Relaxed structures from a DFT study of Al(CH3)2Cp adsorbed on Al/Rh-terminated RhAl(110)

They can include metastable forms and reference structures, such as a clean host or a free molecule. Learned potentials proposed many of the starting structures, and made any amorphous part.

A slab (Al33C7H11Rh32), relaxed in rev-vdW-DF2 with the first 32 atoms held:
83
Lattice="10.3569 0 0 -3.4523 9.7646 0 0 0 25" pbc="T T F"
Rh 0.863 1.221 6
Al 3.452 1.221 6
Rh 6.042 1.221 6
Al 8.631 1.221 6
Al 0 3.662 6
Rh 2.589 3.662 6
Al 5.178 3.662 6
Rh 7.768 3.662 6
Rh -0.863 6.103 6
Al 1.726 6.103 6
Rh 4.315 6.103 6
Al 6.905 6.103 6
Al -1.726 8.544 6
Rh 0.863 8.544 6
Al 3.452 8.544 6
Rh 6.042 8.544 6
Al 0 0 8.114
Rh 2.589 0 8.114
Al 5.178 0 8.114
Rh 7.768 0 8.114
Rh -0.863 2.441 8.114
Al 1.726 2.441 8.114
Rh 4.315 2.441 8.114
Al 6.905 2.441 8.114
Al -1.726 4.882 8.114
Rh 0.863 4.882 8.114
Al 3.452 4.882 8.114
Rh 6.042 4.882 8.114
Rh -2.589 7.324 8.114
Al 0 7.324 8.114
Rh 2.589 7.324 8.114
Al 5.179 7.324 8.114
Rh 0.84 1.232 10.199
Al 3.469 1.222 10.238
Rh 6.049 1.217 10.177
Al 5.172 3.649 10.214
Rh 7.793 3.647 10.212
Rh 2.564 3.687 10.2
Rh -0.873 6.1 10.235
Rh 4.312 6.103 10.175
Rh 0.864 8.541 10.172
Al 3.451 8.545 10.246
Rh 6.069 8.524 10.199
Al 8.624 1.215 10.26
Al 0.002 3.662 10.269
Al 1.733 6.109 10.264
Al 6.902 6.111 10.265
Al -1.722 8.544 10.251
Rh 2.604 0.003 12.232
Rh 4.338 2.466 12.239
Al 10.327 0.004 12.345
Al 1.813 2.408 12.335
Rh 6.03 4.898 12.253
Al 0.03 7.334 12.333
Rh 2.59 7.339 12.263
Rh 4.305 9.76 12.255
Rh -0.82 2.456 12.397
Al 6.892 2.452 12.409
Rh 0.845 4.851 12.394
Al 3.477 4.899 12.427
Al 8.613 4.87 12.399
Al 5.137 7.332 12.407
Rh -2.591 7.37 12.448
Al 5.185 0.023 12.461
Al 7.104 5.749 14.347
C 0.074 2.719 14.456
C 9.055 3.108 14.498
C 0.906 3.947 14.455
C 0.03 5.077 14.491
H -1.625 8.608 14.586
C -1.398 4.606 14.672
C -2.358 7.791 14.672
H 0.448 1.779 14.864
H 8.292 2.458 14.93
H 1.917 3.95 14.865
H 0.353 6.029 14.918
H 7.109 8.207 15.168
H -1.862 7.104 15.389
H -1.695 4.808 15.725
H 5.15 6.213 15.947
C 6.061 5.595 16.013
H 5.732 4.553 16.153
H 6.614 5.907 16.914

A slab (Al33C7H11Rh32), relaxed in rev-vdW-DF2 with the first 32 atoms held:
83
Lattice="10.3569 0 0 -3.4523 9.7646 0 0 0 25" pbc="T T F"
Rh 0.863 1.221 6
Al 3.452 1.221 6
Rh 6.042 1.221 6
Al 8.631 1.221 6
Al 0 3.662 6
Rh 2.589 3.662 6
Al 5.178 3.662 6
Rh 7.768 3.662 6
Rh -0.863 6.103 6
Al 1.726 6.103 6
Rh 4.315 6.103 6
Al 6.905 6.103 6
Al -1.726 8.544 6
Rh 0.863 8.544 6
Al 3.452 8.544 6
Rh 6.042 8.544 6
Al 0 0 8.114
Rh 2.589 0 8.114
Al 5.178 0 8.114
Rh 7.768 0 8.114
Rh -0.863 2.441 8.114
Al 1.726 2.441 8.114
Rh 4.315 2.441 8.114
Al 6.905 2.441 8.114
Al -1.726 4.882 8.114
Rh 0.863 4.882 8.114
Al 3.452 4.882 8.114
Rh 6.042 4.882 8.114
Rh -2.589 7.324 8.114
Al 0 7.324 8.114
Rh 2.589 7.324 8.114
Al 5.179 7.324 8.114
Rh 0.899 1.193 10.212
Rh 6.03 1.228 10.177
Al 8.623 1.215 10.24
Rh 2.562 3.678 10.202
Al 5.181 3.665 10.248
Rh 7.768 3.662 10.189
Rh -0.851 6.092 10.195
Rh 4.316 6.102 10.181
Al 6.896 6.087 10.226
Rh 6.053 8.533 10.182
Rh 0.833 8.565 10.211
Al 3.465 8.552 10.24
Al 3.454 1.224 10.27
Al -0.009 3.663 10.261
Al 1.73 6.111 10.253
Al -1.718 8.55 10.264
Rh 9.478 2.429 12.239
Rh 4.309 2.459 12.247
Rh 2.619 7.347 12.234
Rh 7.763 0.006 12.252
Rh 0.876 4.884 12.345
Rh 6.06 4.899 12.256
Rh -2.562 7.329 12.263
Al 5.221 0.013 12.384
Al 10.305 0.002 12.391
Al 1.705 2.431 12.361
Al 6.896 2.44 12.446
Al 3.503 4.906 12.384
Al 0.025 7.312 12.356
Rh 2.603 0.014 12.514
Al 8.613 4.899 12.478
Al 5.206 7.347 12.487
Al -1.867 8.311 14.408
H 1.471 4.458 14.62
C 3.143 0.331 14.674
H 3.44 1.39 14.673
C 0.604 5.127 14.686
C 0.728 6.507 15.014
H 1.657 7.076 14.976
H 0.566 9.525 15.018
H -1.078 3.677 15.075
C -0.711 4.702 15.117
H 2.371 0.296 15.471
C -0.499 6.942 15.593
H 6.663 9.697 15.618
C -1.365 5.787 15.678
C 7.174 8.742 15.83
H 6.393 7.966 15.857
H 7.983 5.783 16.086
H -0.533 7.782 16.295
H -2.743 8.816 16.839
